Relaxed point defects in CuZn19Ge19SnN40 (P1)

Each is one defect in a periodic cell, named by the atoms that it adds and removes. Nearby atoms may have rearranged, and its site needn't be the most stable one. Unless it was free, the lattice is the bulk crystal's, which may come from another functional.

One Cu vacancy (CuGe38N80Sn2Zn38, net moment 3 μB), relaxed in r2SCAN:
159
Lattice="-7.0554 -9.8113 -0.0185 4.9002 1.9647 -11.0394 19.6277 -5.8924 -22.0784" pbc="T T T"
Zn 21.826 -6.907 -31.919
Ge 17.686 -10.432 -30.981
N 18.84 -8.979 -30.792
Zn 22.39 -4.268 -30.272
N 17.584 -11.375 -29.386
Zn 18.22 -7.701 -29.342
N 19.529 -6.127 -29.228
Ge 15.912 -11.409 -28.589
N 15.369 -9.676 -28.157
Zn 18.767 -5.061 -27.684
N 18.205 -8.678 -27.541
N 19.928 -3.382 -27.506
Zn 14.703 -13.991 -27.154
N 16.012 -12.423 -27.031
Ge 16.438 -8.765 -26.94
N 15.78 -7.044 -26.745
Ge 19.427 -7.888 -26.377
Ge 12.224 -12.248 -26.063
N 18.893 -6.148 -25.955
N 13.298 -10.746 -25.811
Zn 15.237 -11.343 -25.496
N 16.392 -9.657 -25.311
Zn 16.946 -6.155 -25.318
N 16.157 -4.316 -25.035
Ge 19.969 -5.241 -24.73
N 12.249 -13.332 -24.545
Ge 12.798 -9.594 -24.432
N 13.996 -8.188 -24.212
N 15.33 -12.451 -23.797
Ge 15.757 -8.711 -23.849
Zn 17.464 -3.548 -23.679
N 16.824 -7.207 -23.577
N 9.662 -11.523 -23.272
Zn 13.435 -12.459 -23.113
N 12.786 -10.571 -22.859
Zn 13.339 -6.932 -22.734
N 14.633 -5.347 -22.615
Ge 15.005 -1.731 -22.551
N 15.808 -9.783 -22.332
Ge 16.293 -6.065 -22.195
Sn 10.961 -10.654 -21.987
N 17.525 -4.679 -21.989
Ge 12.231 -14.992 -21.643
N 10.41 -8.749 -21.519
N 13.295 -13.497 -21.358
Zn 13.99 -9.762 -21.434
Zn 13.867 -4.274 -21.07
Zn 8.483 -8.865 -20.889
N 13.299 -7.886 -20.921
N 15.027 -2.588 -20.885
N 16.172 -7.014 -20.59
Cu 9.786 -13.261 -20.513
N 11.058 -11.764 -20.254
Ge 11.534 -7.937 -20.302
N 10.899 -6.215 -20.084
Ge 11.394 -2.567 -19.928
Ge 14.52 -7.086 -19.759
N 12.61 -1.146 -19.754
Ge 7.322 -11.457 -19.444
Zn 9.057 -6.243 -19.272
N 13.996 -5.345 -19.331
N 8.391 -9.956 -19.159
Zn 10.319 -10.55 -18.82
N 9.784 -14.165 -18.713
N 11.488 -8.873 -18.683
Zn 12.064 -5.357 -18.659
N 8.406 -4.492 -18.534
Zn 4.878 -9.672 -18.327
N 11.311 -3.52 -18.332
N 6.19 -8.095 -18.201
Ge 15.062 -4.442 -18.098
N 7.367 -12.53 -17.917
Ge 7.847 -8.812 -17.782
N 9.075 -7.42 -17.578
Ge 9.656 -3.526 -17.524
Ge 10.84 -7.93 -17.223
N 9.072 -1.821 -17.096
Zn 12.605 -2.691 -17.002
N 11.923 -6.442 -16.94
Zn 5.415 -7.031 -16.657
Zn 8.523 -11.632 -16.49
N 4.862 -10.64 -16.511
N 6.567 -5.341 -16.481
N 7.741 -9.782 -16.19
Zn 8.412 -6.128 -16.124
N 9.735 -4.564 -15.973
Ge 10.149 -0.908 -15.887
N 2.436 -9.002 -15.709
Ge 11.393 -5.294 -15.568
N 12.617 -3.903 -15.361
Ge 6.087 -9.847 -15.349
Ge 5.925 -4.394 -15.011
N 5.55 -8.109 -14.922
Zn 9.051 -8.976 -14.833
N 7.003 -2.896 -14.763
Zn 8.935 -3.487 -14.447
Zn 3.599 -8.113 -14.276
N 8.384 -7.11 -14.327
N 10.104 -1.814 -14.26
Zn 4.877 -12.423 -13.953
N 2.815 -6.275 -14.007
N 6.209 -10.86 -13.774
Ge 6.626 -7.196 -13.7
N 5.958 -5.478 -13.497
Ge 6.498 -1.75 -13.374
Ge 9.605 -6.327 -13.159
N 7.703 -0.349 -13.155
Ge 2.406 -10.68 -12.817
N 9.043 -4.601 -12.735
Zn 4.104 -5.501 -12.617
N 3.474 -9.188 -12.545
Zn 5.426 -9.721 -12.261
N 3.361 -3.672 -12.224
N 6.629 -8.083 -12.058
Zn 7.132 -4.6 -12.067
N 6.479 -2.724 -11.806
Zn -0.014 -8.887 -11.7
N 1.29 -7.318 -11.588
Ge 1.649 -3.697 -11.498
N 2.464 -11.76 -11.292
Ge 2.954 -8.022 -11.162
N 4.233 -6.716 -11.067
Sn 4.653 -2.852 -10.901
Ge 5.949 -7.136 -10.594
N 4.118 -0.914 -10.476
Zn 7.684 -1.919 -10.388
N 7.024 -5.639 -10.304
Zn 0.568 -6.217 -10.041
N -0.051 -9.854 -9.889
N 1.562 -4.52 -9.878
N 2.826 -8.981 -9.561
Ge 5.235 -0.1 -9.255
N -2.457 -8.184 -9.06
N 4.85 -3.813 -9.148
Ge 1.172 -9.052 -8.733
Ge 1.016 -3.602 -8.424
N 0.639 -7.314 -8.31
N 2.083 -2.098 -8.108
Zn 4.006 -2.704 -7.775
Zn -1.293 -7.324 -7.636
N 5.202 -1.02 -7.626
Ge 1.669 -6.398 -7.077
N 1.071 -4.67 -6.881
Ge 1.557 -0.957 -6.731
N 2.784 0.437 -6.523
Ge -2.505 -9.888 -6.189
Zn -0.752 -4.651 -5.977
N -1.421 -8.399 -5.91
Zn 2.22 -3.782 -5.445
N 1.453 -1.93 -5.138
Ge -1.957 -7.25 -4.537
N -0.733 -5.858 -4.333
Zn 2.763 -1.133 -3.776
N -4.956 -9.082 -3.286
Zn -1.413 -4.574 -2.89
N -0.083 -3.008 -2.727
Ge -3.735 -8.286 -2.123
Zn -0.857 -1.889 -1.202
N 0.317 -0.23 -1.008
